Relaxed structures from a DFT study of a regular In-O bond near the interface of amorphous HfO2 on amorphous InGaZn4O7

They can include metastable forms and reference structures, such as a clean host or a free molecule. Learned potentials proposed many of the starting structures, and made any amorphous part.

A reaction's end (Ga11H2Hf40In11O157Zn44), relaxed in r2SCAN:
265
Lattice="11 0 0 0 11 0 0 0 26.5684" pbc="T T T"
O 4.371 8.615 0.144
O 10.947 7.08 0.541
H 9.425 1.044 0.692
O 2.948 6.46 0.667
In 1.506 2.467 0.887
O 6.777 8.961 0.883
O 9.721 9.453 0.882
Zn 7.35 7.101 1.111
Zn 0.165 10.756 1.109
O 6.193 5.537 1.319
Zn 5.899 1.772 1.412
O 1.286 4.44 1.487
Zn 2.857 8.347 1.468
O 1.869 9.949 1.53
O 5.168 10.958 1.526
In 7.981 10.506 1.565
Zn 4.441 6.007 1.965
Zn 3.34 0.034 2.195
O 10.945 1.551 2.156
Zn 10.176 7.898 2.176
O 7.801 1.397 2.419
O 2.693 1.852 2.499
Zn 5.549 9.118 2.492
O 5.433 3.228 2.564
O 8.933 4.08 2.702
Zn 6.963 4.341 2.687
O 8.438 7.223 2.78
Ga 9.325 2.313 2.853
O 4.248 7.787 2.876
Zn 1.491 5.151 3.227
O 3.473 5.409 3.609
O 7.053 9.909 3.567
In 3.786 3.217 3.749
O 0.136 6.494 3.652
Zn 1.057 1.828 3.775
O 10.273 9.161 3.914
O 4.022 10.569 4.037
In 9.068 5.686 4.127
Zn 5.835 0.231 4.365
Zn 8.226 8.664 4.441
O 1.766 3.52 4.471
O 9.97 1.858 4.593
O 7.109 4.87 4.619
Ga 3.639 7.035 4.607
O 2.211 8.344 4.58
Zn 10.161 10.921 4.739
Ga 0.422 7.947 4.767
O 5.07 2.053 5.032
O 1.297 0.278 5.117
Ga 2.766 10.016 5.186
Zn 6.407 3.35 5.481
O 8.297 7.183 5.67
O 5.073 7.375 5.712
Zn 1.075 4.686 5.933
O 10.075 4.956 5.876
Zn 9.586 3.067 6.147
Zn 6.548 6.133 6.09
O 8.909 10.373 6.12
O 2.407 6.093 6.265
O 6.035 10.84 6.377
O 0.113 7.931 6.576
Ga 1.199 1.348 6.657
Zn 5.395 8.981 6.735
Zn 4.698 1.292 6.762
O 7.787 2.42 6.759
Ga 7.712 0.497 6.943
O 0.492 2.999 6.948
O 5.37 4.499 6.874
O 3.32 9.477 6.9
In 9.485 6.574 7.33
O 2.875 1.124 7.403
Zn 10.224 9.56 7.378
Zn 3.735 5.301 7.48
Zn 2.014 7.668 7.546
O 0.104 0.308 7.716
O 7.645 5.526 7.973
O 6.366 8.345 8.348
In 6.6 3.651 8.416
O 5.248 2.015 8.5
Ga 2.682 10.46 8.472
Zn 0.665 3.892 8.736
O 10.702 5.572 8.739
O 7.716 0.271 8.757
O 3.509 6.905 8.842
O 9.421 8.387 8.759
O 1.468 9.096 8.834
O 2.628 4.152 8.883
Zn 3.337 2.361 9.201
Zn 4.65 8.365 9.447
Ga 0.247 0.934 9.452
Zn 5.76 0.547 9.628
In 6.747 6.464 9.602
O 4.21 10.257 9.599
O 2.053 0.783 9.832
O 10.683 2.607 9.819
In 7.724 9.346 9.802
O 5.357 4.899 10.024
In 10.964 8.95 10.321
Zn 8.277 1.36 10.432
O 7.378 3.125 10.408
In 3.302 5.518 10.445
O 10.114 10.886 10.396
Ga 10.287 5.925 10.47
O 8.435 6.129 10.88
O 6.06 7.999 10.857
O 4.084 2.105 11.037
O 0.549 7.113 11.08
O 6.915 10.988 11.102
Zn 5.582 3.362 11.361
O 8.947 8.869 11.504
In 3.331 10.992 11.527
Zn 8.415 4.278 11.641
O 10.415 4.56 11.728
Zn 10.764 2.637 11.777
O 1.587 9.796 11.918
O 2.284 4.602 12.065
O 3.716 6.894 12.095
Zn 2.072 7.959 12.18
Zn 9.407 10.633 12.25
O 9.081 1.608 12.301
Zn 2.743 2.677 12.384
Zn 8.3 7.392 12.551
Ga 5.171 7.954 12.571
O 4.71 9.743 12.582
Zn 6.374 10.788 12.946
O 1.02 1.825 12.96
Zn 0.56 5.46 13.07
O 5.139 4.02 13.158
O 6.545 7.031 13.42
O 3.708 0.943 13.455
O 8.171 4.112 13.563
Zn 3.48 5.133 13.599
Zn 1.043 10.868 13.683
O 6.534 1.623 13.782
O 1.386 7.126 13.78
Ga 8.265 2.281 13.872
O 9.547 6.668 13.883
O 10.205 9.978 13.878
Zn 6.471 5.091 13.981
Zn 10.741 8.129 14.334
O 7.16 9.592 14.28
O 2.944 3.215 14.382
O 10.924 4.274 14.629
Zn 4.071 10.267 14.599
Hf 4.796 2.244 14.672
O 4.511 8.217 14.723
O 2.175 9.726 14.875
Hf 1.128 2.696 14.972
O 9.312 1.533 15.188
Hf 9.271 5.259 15.341
O 3.104 5.762 15.421
Hf 2.574 7.719 15.425
Hf 8.737 10.333 15.37
Hf 6.5 7.851 15.53
O 0.978 0.861 15.592
O 7.256 5.899 15.612
O 4.75 0.697 16.016
O 5.096 3.775 16.028
O 8.46 8.352 16.114
O 8.184 3.758 16.228
O 0.638 7.945 16.161
O 7.517 0.471 16.531
O 10.242 10.004 16.619
O 1.823 3.317 16.797
Hf 1.303 10.283 16.861
O 5.365 6.577 17.011
O 5.865 9.11 17.01
Hf 3.376 4.638 17.105
O 9.805 6.029 17.121
Hf 8.71 2.068 17.234
O 2.892 8.788 17.188
Hf 6.588 4.721 17.373
Hf 10.088 8.038 17.467
Hf 5.831 0.078 17.66
O 1.938 0.702 18.077
O 10.234 3.517 18.062
Hf 4.455 7.929 18.189
O 10.147 1.034 18.292
O 7.231 2.882 18.34
O 2.95 6.232 18.292
Hf 0.898 2.309 18.502
O 4.868 4.273 18.49
O 0.316 9.4 18.645
O 7.668 5.824 18.738
O 8.732 8.674 18.914
O 7.491 0.315 18.994
O 4.723 9.883 18.969
O 5.066 1.495 19.201
O 2.299 3.803 19.207
Hf 9.55 5.112 19.177
O 0.262 6.851 19.309
Hf 9.346 10.611 19.565
O 5.613 7.415 19.829
Hf 4.164 3.231 20.077
Hf 1.827 5.677 20.067
Hf 7.191 1.997 20.329
Hf 7.64 7.685 20.285
O 8.636 3.644 20.388
Hf 1.048 8.771 20.371
O 0.629 1.997 20.509
O 2.74 7.576 20.589
O 2.375 10.309 20.557
Hf 4.334 10.975 20.552
O 10.94 4.671 20.718
O 8.973 1.128 20.849
O 8.968 6.407 20.925
O 5.87 3.433 21.094
O 10.858 10.345 21.055
O 3.314 1.67 21.192
O 3.551 5.011 21.173
O 8.325 9.518 21.284
O 6.146 0.507 21.415
Hf 10.018 2.743 21.55
Hf 4.658 7.382 21.662
Hf 1.566 0.706 21.84
O 4.68 9.441 21.89
O 10.927 7.999 22.063
O 6.687 7.973 22.152
O 1.382 5.958 22.298
Hf 10.203 5.899 22.457
O 7.777 2.518 22.648
O 5.69 5.889 22.651
Hf 6.568 10.024 22.702
Hf 9.852 9.872 22.846
O 10.829 1.162 22.934
O 1.724 3.29 22.98
Hf 6.507 4.083 22.96
O 1.631 9.732 23.01
Hf 2.951 4.717 23.133
O 10.277 3.948 23.182
O 8.241 5.492 23.418
O 3.53 7.271 23.358
Hf 1.505 7.719 23.468
O 4.598 3.49 23.628
O 8.244 10.885 23.559
O 2.324 1.013 23.794
O 8.801 8.277 23.791
Hf 7.082 7.078 24.103
O 5.681 0.597 24.206
Hf 0.531 2.482 24.48
O 10.927 6.718 24.458
O 6.021 8.889 24.497
Hf 7.671 1.517 24.608
O 10.758 9.67 24.732
Hf 4.028 1.899 24.851
Zn 9.107 4.157 24.872
O 2.43 5.677 24.866
O 9.496 2.098 25.003
O 7.154 3.591 24.958
Hf 1.813 10.437 25.008
O 5.571 6.12 25.265
O 2.125 8.42 25.288
Hf 3.879 7.162 25.481
O 2.371 2.922 25.611
Hf 9.837 8.084 25.645
O 10.935 4.097 25.734
O 3.636 0.034 25.768
O 8.18 6.976 25.904
O 0.801 0.883 26.075
Hf 5.526 10.183 26.057
O 7.208 0.433 26.319
Zn 5.891 4.402 26.272
O 5.09 2.604 26.37
Hf 1.079 5.597 26.42
H 9.533 1.278 26.55

A reaction's end (Ga11H2Hf40In11O157Zn44), relaxed in r2SCAN:
265
Lattice="11 0 0 0 11 0 0 0 26.5684" pbc="T T T"
O 4.426 8.599 0.074
H 8.086 0.648 0.291
O 0.034 6.833 0.433
O 3.009 6.42 0.59
In 1.404 2.415 0.91
O 9.834 9.081 0.9
O 6.81 9.031 0.965
Zn 7.305 7.103 1.074
Zn 10.966 10.723 1.066
H 9.221 0.355 1.222
O 1.832 9.977 1.247
O 6.146 5.545 1.296
Zn 2.83 8.348 1.33
Zn 5.852 1.745 1.471
O 1.382 4.398 1.492
O 5.113 10.94 1.524
Zn 4.404 6.001 1.965
Zn 3.264 0.013 2.146
Zn 10.217 7.518 2.068
In 8.212 10.102 2.059
O 10.801 1.612 2.166
O 2.595 1.802 2.525
O 5.334 3.255 2.531
Zn 5.455 9.166 2.587
Zn 6.874 4.355 2.687
O 8.443 7.085 2.679
O 7.52 1.24 2.844
O 8.806 3.979 2.772
O 4.137 7.812 2.817
Ga 9.127 2.196 2.952
Zn 1.456 5.173 3.211
O 3.429 5.437 3.614
O 0.115 6.536 3.628
In 3.7 3.22 3.723
O 6.992 9.711 3.744
Zn 0.933 1.895 3.763
O 10.138 9.249 3.981
O 4.081 10.586 3.985
In 8.959 5.683 4.14
Zn 5.958 0.421 4.22
O 1.702 3.557 4.461
O 6.996 4.923 4.612
Ga 3.569 7.083 4.574
O 2.153 8.424 4.567
O 9.94 1.857 4.664
Ga 0.354 8.028 4.719
Zn 8.236 8.851 4.918
Zn 10.214 10.959 4.865
O 4.998 2.127 5.034
O 1.318 0.335 5.117
Ga 2.801 10.08 5.147
Zn 6.342 3.4 5.499
O 8.227 7.155 5.739
O 5.005 7.441 5.672
Zn 1.038 4.737 5.921
O 10.035 4.986 5.853
Zn 6.451 6.181 6.08
Zn 9.566 3.104 6.178
O 8.888 10.357 6.204
O 2.374 6.135 6.254
O 6.049 10.902 6.303
O 0.063 7.94 6.536
Ga 1.209 1.417 6.649
Zn 4.688 1.293 6.736
Zn 5.384 9.05 6.682
O 7.761 2.461 6.765
O 5.359 4.577 6.91
O 3.328 9.548 6.875
Ga 7.684 0.545 6.962
O 0.489 3.061 6.951
O 2.87 1.176 7.413
In 9.469 6.574 7.352
Zn 3.696 5.341 7.477
Zn 1.974 7.692 7.519
Zn 10.317 9.572 7.454
O 0.061 0.395 7.681
O 7.673 5.505 8.035
O 6.356 8.378 8.306
In 6.589 3.671 8.429
O 5.246 2.029 8.481
Ga 2.672 10.492 8.454
Zn 0.673 3.917 8.749
O 10.725 5.604 8.74
O 1.382 9.162 8.744
O 7.694 0.301 8.769
O 3.465 6.945 8.839
O 9.42 8.394 8.774
O 2.632 4.177 8.884
Zn 3.338 2.381 9.189
Ga 0.235 0.962 9.438
Zn 4.656 8.38 9.399
Zn 5.739 0.573 9.639
In 6.756 6.476 9.613
O 4.191 10.266 9.587
O 2.038 0.791 9.825
O 10.684 2.634 9.822
In 7.72 9.366 9.789
O 5.352 4.922 10.038
In 10.967 8.972 10.346
Zn 8.26 1.372 10.448
O 7.369 3.138 10.422
In 3.301 5.542 10.442
O 10.109 10.905 10.382
Ga 10.296 5.945 10.472
O 6.06 8.023 10.829
O 8.449 6.149 10.894
O 4.087 2.105 11.023
O 0.569 7.13 11.067
O 6.899 10.998 11.104
Zn 5.578 3.375 11.363
O 8.945 8.894 11.503
In 3.331 10.996 11.521
Zn 8.426 4.29 11.634
O 10.427 4.574 11.723
Zn 10.769 2.647 11.779
O 1.588 9.792 11.896
O 2.295 4.606 12.059
O 3.729 6.899 12.095
Zn 2.087 7.962 12.183
O 9.086 1.615 12.302
Zn 9.412 10.649 12.254
Zn 2.749 2.679 12.376
Zn 8.318 7.412 12.554
Ga 5.185 7.961 12.555
O 4.713 9.744 12.576
O 1.028 1.818 12.95
Zn 6.379 10.79 12.953
Zn 0.58 5.455 13.068
O 5.146 4.02 13.161
O 3.718 0.941 13.447
O 6.559 7.04 13.403
O 8.181 4.113 13.555
Zn 3.489 5.127 13.598
Zn 1.049 10.867 13.683
O 6.544 1.625 13.788
O 1.403 7.119 13.775
Ga 8.273 2.284 13.878
O 9.564 6.673 13.874
O 10.218 9.975 13.874
Zn 6.481 5.099 13.964
Zn 10.761 8.127 14.338
O 7.176 9.597 14.281
O 2.95 3.209 14.37
O 10.935 4.265 14.614
Zn 4.083 10.265 14.597
Hf 4.804 2.241 14.673
O 4.532 8.218 14.721
O 2.188 9.716 14.857
Hf 1.136 2.687 14.967
O 9.329 1.53 15.185
Hf 9.279 5.252 15.316
O 3.119 5.753 15.419
Hf 2.599 7.711 15.417
Hf 8.757 10.323 15.381
Hf 6.519 7.851 15.526
O 0.994 0.85 15.588
O 7.264 5.896 15.594
O 4.768 0.691 16.015
O 5.102 3.768 16.027
O 8.476 8.346 16.114
O 8.192 3.753 16.215
O 0.665 7.935 16.155
O 7.544 0.461 16.548
O 10.268 9.986 16.622
O 1.842 3.297 16.783
Hf 1.325 10.265 16.851
O 5.391 6.579 17.005
O 5.885 9.109 17.016
Hf 3.388 4.627 17.104
O 9.812 6.015 17.09
Hf 8.736 2.071 17.228
O 2.921 8.785 17.172
Hf 6.607 4.722 17.364
Hf 10.121 8.014 17.471
Hf 5.849 0.073 17.667
O 10.259 3.502 18.041
O 1.962 0.678 18.076
Hf 4.48 7.932 18.183
O 10.16 1.017 18.293
O 7.248 2.873 18.331
O 2.973 6.232 18.287
Hf 0.917 2.283 18.494
O 4.89 4.275 18.481
O 0.373 9.363 18.637
O 7.695 5.821 18.723
O 8.769 8.669 18.915
O 7.493 0.298 19.018
O 4.723 9.887 18.977
O 5.087 1.487 19.203
O 2.319 3.792 19.173
Hf 9.586 5.113 19.156
O 0.245 6.784 19.242
Hf 9.355 10.609 19.585
O 5.64 7.42 19.819
Hf 1.832 5.668 20.041
Hf 4.183 3.216 20.054
Hf 7.218 2.005 20.325
Hf 7.67 7.673 20.275
O 8.673 3.636 20.37
Hf 1.091 8.807 20.379
O 0.668 1.968 20.499
O 2.755 7.563 20.59
O 2.41 10.32 20.641
Hf 4.372 10.983 20.575
O 10.971 4.647 20.703
O 8.993 1.139 20.849
O 8.992 6.394 20.912
O 5.886 3.438 21.078
O 10.876 10.342 21.058
O 3.354 1.676 21.224
O 3.542 4.947 21.158
O 8.344 9.511 21.288
O 6.177 0.523 21.451
Hf 10.071 2.75 21.525
Hf 4.676 7.39 21.65
Hf 1.592 0.735 21.91
O 4.742 9.444 21.885
O 10.986 7.97 22.017
O 6.719 7.946 22.148
O 1.423 5.912 22.266
Hf 10.216 5.885 22.458
O 7.779 2.539 22.619
O 5.661 5.881 22.618
Hf 6.64 9.989 22.684
O 10.8 1.13 22.941
O 1.653 3.135 22.912
Hf 9.939 9.836 22.888
Hf 6.469 4.105 22.952
Hf 2.888 4.566 23.064
O 1.539 9.733 23.079
O 10.261 3.931 23.179
O 8.232 5.471 23.395
O 3.587 7.406 23.358
Hf 1.555 7.687 23.441
O 4.575 3.435 23.616
O 8.296 10.851 23.567
O 8.886 8.207 23.753
O 2.296 0.962 23.893
Hf 7.136 7.078 24.097
O 5.738 0.613 24.31
O 10.983 6.646 24.37
Hf 7.707 1.567 24.458
Hf 0.468 2.402 24.521
O 6.151 8.923 24.52
O 2.52 5.633 24.753
O 10.735 9.652 24.822
Hf 4.025 1.872 24.906
O 7.128 3.593 24.931
Zn 9.094 4.149 24.878
O 9.471 2.066 25.084
Hf 1.806 10.38 25.139
O 5.624 6.103 25.225
O 2.104 8.345 25.303
Hf 3.932 7.13 25.422
O 2.317 2.937 25.628
Hf 9.916 7.967 25.642
O 10.91 4.046 25.724
O 3.675 0.003 25.79
O 8.195 6.959 25.898
O 0.722 0.865 26.107
Hf 5.583 10.174 26.119
Zn 5.877 4.383 26.273
Hf 1.215 5.429 26.346
O 7.232 0.684 26.38
O 5.039 2.616 26.415

A reaction's end (Ga11H2Hf40In11O157Zn44), relaxed in r2SCAN:
265
Lattice="11 0 0 0 11 0 0 0 26.5684" pbc="T T T"
O 4.371 8.615 0.146
O 10.946 7.082 0.542
H 9.415 1.069 0.7
O 2.948 6.46 0.669
In 1.504 2.467 0.889
O 6.777 8.961 0.885
O 9.72 9.456 0.883
Zn 7.349 7.101 1.113
Zn 0.164 10.757 1.112
O 6.193 5.537 1.321
Zn 5.899 1.772 1.414
O 1.284 4.44 1.489
Zn 2.857 8.347 1.47
O 1.868 9.95 1.531
O 5.167 10.958 1.528
In 7.981 10.507 1.568
Zn 4.441 6.007 1.966
Zn 3.34 0.035 2.197
O 10.945 1.548 2.161
Zn 10.176 7.899 2.177
O 7.8 1.395 2.427
O 2.692 1.853 2.501
Zn 5.549 9.118 2.494
O 5.433 3.228 2.565
O 8.933 4.079 2.704
Zn 6.963 4.341 2.688
O 8.438 7.223 2.781
Ga 9.325 2.312 2.858
O 4.248 7.787 2.877
Zn 1.491 5.151 3.229
O 3.473 5.409 3.611
O 7.052 9.909 3.57
O 0.137 6.495 3.654
Zn 1.058 1.828 3.778
In 3.786 3.217 3.75
O 10.274 9.162 3.915
O 4.023 10.57 4.038
In 9.069 5.686 4.128
Zn 5.836 0.232 4.366
Zn 8.226 8.663 4.442
O 1.766 3.52 4.473
O 9.971 1.859 4.597
O 7.109 4.871 4.62
Ga 3.64 7.035 4.608
O 2.211 8.345 4.582
Zn 10.161 10.921 4.741
Ga 0.422 7.947 4.768
O 5.07 2.054 5.034
O 1.297 0.278 5.12
Ga 2.767 10.017 5.188
Zn 6.408 3.351 5.483
O 8.297 7.183 5.671
O 5.073 7.376 5.713
Zn 1.075 4.686 5.935
O 10.075 4.956 5.878
Zn 6.548 6.134 6.092
O 8.91 10.374 6.122
Zn 9.586 3.068 6.15
O 2.407 6.094 6.268
O 6.036 10.841 6.379
O 0.113 7.932 6.577
Ga 1.199 1.349 6.659
Zn 5.396 8.982 6.736
Zn 4.698 1.292 6.764
O 7.787 2.421 6.761
Ga 7.713 0.497 6.945
O 5.37 4.5 6.876
O 3.322 9.479 6.902
O 0.493 3 6.95
In 9.485 6.574 7.332
O 2.876 1.125 7.405
Zn 10.224 9.561 7.38
Zn 3.735 5.302 7.482
Zn 2.013 7.668 7.549
O 0.104 0.309 7.718
O 7.646 5.526 7.975
O 6.367 8.346 8.35
In 6.6 3.652 8.418
O 5.248 2.016 8.502
Ga 2.682 10.461 8.473
Zn 0.666 3.893 8.738
O 10.703 5.573 8.741
O 7.717 0.272 8.759
O 3.51 6.905 8.844
O 9.421 8.388 8.761
O 1.468 9.096 8.836
O 2.628 4.153 8.885
Zn 3.337 2.362 9.203
Zn 4.65 8.366 9.448
Ga 0.248 0.935 9.454
Zn 5.761 0.548 9.629
In 6.747 6.465 9.603
O 4.211 10.257 9.601
O 2.054 0.784 9.834
O 10.684 2.607 9.821
In 7.724 9.347 9.803
O 5.358 4.9 10.026
In 10.964 8.951 10.323
Zn 8.278 1.361 10.433
O 7.378 3.126 10.41
In 3.303 5.518 10.447
O 10.114 10.887 10.398
Ga 10.287 5.925 10.471
O 8.436 6.13 10.882
O 6.06 8 10.858
O 4.084 2.106 11.039
O 0.549 7.114 11.082
O 6.915 10.989 11.103
Zn 5.583 3.363 11.362
O 8.947 8.87 11.505
In 3.331 10.993 11.529
Zn 8.415 4.279 11.643
O 10.415 4.561 11.73
Zn 10.764 2.638 11.779
O 1.587 9.797 11.92
O 2.285 4.603 12.066
O 3.716 6.894 12.097
Zn 2.073 7.96 12.182
O 9.081 1.609 12.302
Zn 9.407 10.634 12.251
Zn 2.743 2.678 12.386
Zn 8.3 7.393 12.553
Ga 5.171 7.955 12.571
O 4.71 9.743 12.583
Zn 6.374 10.789 12.948
O 1.02 1.825 12.962
Zn 0.56 5.461 13.072
O 5.139 4.021 13.16
O 6.545 7.032 13.421
O 3.708 0.943 13.457
O 8.172 4.113 13.565
Zn 3.48 5.133 13.601
Zn 1.043 10.868 13.685
O 6.534 1.624 13.783
O 1.386 7.127 13.782
Ga 8.266 2.282 13.874
O 9.547 6.668 13.885
O 10.205 9.979 13.879
Zn 6.471 5.092 13.983
Zn 10.741 8.13 14.336
O 7.159 9.593 14.281
O 2.944 3.215 14.384
O 10.924 4.275 14.631
Zn 4.071 10.267 14.601
Hf 4.796 2.245 14.674
O 4.511 8.218 14.725
O 2.175 9.727 14.877
Hf 1.128 2.696 14.973
O 9.312 1.534 15.19
Hf 9.271 5.26 15.343
O 3.104 5.762 15.422
Hf 2.574 7.72 15.427
Hf 8.737 10.335 15.371
Hf 6.5 7.852 15.531
O 0.978 0.862 15.594
O 7.256 5.9 15.614
O 4.75 0.698 16.018
O 5.097 3.775 16.031
O 8.46 8.353 16.115
O 8.184 3.759 16.23
O 0.638 7.947 16.163
O 7.516 0.472 16.533
O 10.241 10.005 16.621
O 1.823 3.317 16.799
Hf 1.302 10.283 16.863
O 5.365 6.578 17.013
O 5.865 9.111 17.012
Hf 3.376 4.639 17.107
O 9.804 6.03 17.123
Hf 8.71 2.068 17.236
O 2.892 8.789 17.19
Hf 6.588 4.722 17.376
Hf 10.087 8.039 17.468
Hf 5.831 0.079 17.662
O 1.939 0.702 18.079
O 10.234 3.517 18.064
Hf 4.455 7.93 18.191
O 10.147 1.035 18.294
O 7.231 2.884 18.343
O 2.95 6.233 18.294
Hf 0.898 2.309 18.503
O 4.868 4.274 18.492
O 0.315 9.401 18.647
O 7.668 5.825 18.741
O 8.732 8.675 18.916
O 7.491 0.317 18.995
O 4.723 9.883 18.971
O 5.066 1.496 19.203
O 2.299 3.803 19.209
Hf 9.55 5.113 19.179
O 0.262 6.852 19.311
Hf 9.347 10.612 19.566
O 5.613 7.415 19.83
Hf 4.164 3.231 20.078
Hf 1.827 5.678 20.068
Hf 7.191 1.998 20.332
Hf 7.639 7.685 20.286
O 8.636 3.645 20.391
Hf 1.048 8.771 20.372
O 0.63 1.998 20.511
O 2.74 7.576 20.591
O 2.375 10.309 20.559
Hf 4.334 10.975 20.554
O 10.941 4.672 20.719
O 8.973 1.129 20.851
O 8.968 6.408 20.927
O 5.869 3.434 21.096
O 10.858 10.346 21.056
O 3.314 1.67 21.194
O 3.551 5.012 21.175
O 8.324 9.519 21.285
O 6.146 0.507 21.416
Hf 10.02 2.744 21.551
Hf 4.658 7.383 21.664
Hf 1.567 0.706 21.842
O 4.68 9.442 21.891
O 10.928 8 22.064
O 6.687 7.974 22.153
O 1.382 5.959 22.3
Hf 10.203 5.899 22.459
O 7.775 2.517 22.649
O 5.69 5.889 22.653
Hf 6.568 10.024 22.703
Hf 9.851 9.872 22.847
O 10.83 1.163 22.935
O 1.725 3.291 22.981
Hf 6.507 4.083 22.963
O 1.632 9.733 23.012
Hf 2.952 4.718 23.135
O 10.278 3.949 23.183
O 8.24 5.492 23.42
O 3.53 7.271 23.36
Hf 1.505 7.721 23.469
O 4.598 3.49 23.631
O 8.244 10.884 23.561
O 2.322 1.014 23.797
O 8.802 8.277 23.792
Hf 7.082 7.078 24.104
O 5.681 0.596 24.209
Hf 0.532 2.483 24.481
O 10.927 6.718 24.46
O 6.022 8.89 24.499
Hf 7.671 1.517 24.61
O 10.759 9.67 24.732
Hf 4.027 1.899 24.854
Zn 9.107 4.157 24.873
O 2.43 5.677 24.869
O 9.496 2.098 25
O 7.154 3.592 24.96
Hf 1.812 10.438 25.011
O 5.571 6.121 25.266
O 2.125 8.42 25.29
Hf 3.879 7.162 25.483
O 2.37 2.922 25.614
Hf 9.837 8.085 25.646
O 10.935 4.096 25.736
O 3.636 0.034 25.77
O 8.179 6.978 25.906
O 0.798 0.883 26.077
Hf 5.526 10.184 26.059
O 7.208 0.434 26.322
Zn 5.891 4.402 26.274
O 5.09 2.605 26.371
Hf 1.079 5.597 26.422
H 9.531 1.296 26.558
